Relaxed crystal structures

TiB2 (P6/mmm), relaxed in r2SCAN:
{"group": "P6/mmm", "cell": {"a": 3.025, "c": 3.222}, "sites": [["Ti", "1a", 0, 0, 0], ["B", "2d", "1/3", "2/3", 0.5]]}

TiMoB (Cmcm), relaxed in r2SCAN:
{"group": "Cmcm", "cell": {"a": 3.202, "b": 14.773, "c": 3.083}, "sites": [["Ti", "4c", 0, 0.086, 0.25], ["Mo", "4c", 0, 0.2991, 0.25], ["B", "4c", 0, 0.4681, 0.25]]}

Ti5Pd (Cmmm), relaxed in r2SCAN:
{"group": "Cmmm", "cell": {"a": 4.352, "b": 13.949, "c": 3.284}, "sites": [["Ti", "2a", 0, 0, 0], ["Ti", "4i", 0, 0.342, 0], ["Ti", "4j", 0, 0.1752, 0.5], ["Pd", "2c", 0.5, 0, 0.5]]}

Ti6PdSn (Pm-3), relaxed in r2SCAN:
{"group": "Pm-3", "cell": {"a": 5.132}, "sites": [["Ti", "6f", 0.2412, 0, 0.5], ["Pd", "1a", 0, 0, 0], ["Sn", "1b", 0.5, 0.5, 0.5]]}

Ti5NbRh6 (Immm), relaxed in r2SCAN:
{"group": "Immm", "cell": {"a": 4.201, "b": 6.953, "c": 12.177}, "sites": [["Ti", "2a", 0, 0, 0], ["Ti", "4i", 0, 0, 0.3573], ["Ti", "4j", 0.5, 0, 0.1861], ["Nb", "2d", 0.5, 0, 0.5], ["Rh", "4h", 0, 0.2884, 0.5], ["Rh", "8l", 0, 0.2245, 0.1683]]}

TiRh (P4/mmm), relaxed in r2SCAN:
{"group": "P4/mmm", "cell": {"a": 2.945, "c": 3.395}, "sites": [["Ti", "1a", 0, 0, 0], ["Rh", "1d", 0.5, 0.5, 0.5]]}

TiRu (Pm-3m), relaxed in r2SCAN:
{"group": "Pm-3m", "cell": {"a": 3.066}, "sites": [["Ti", "1a", 0, 0, 0], ["Ru", "1b", 0.5, 0.5, 0.5]]}

ZrTi6Sn4 (R-3m), relaxed in r2SCAN:
{"group": "R-3m", "cell": {"a": 5.737, "c": 22.578}, "sites": [["Zr", "3a", 0, 0, 0], ["Ti", "18h", 0.1621, 0.8379, 0.4391], ["Sn", "6c", 0, 0, 0.1261], ["Sn", "6c", 0, 0, 0.332]]}
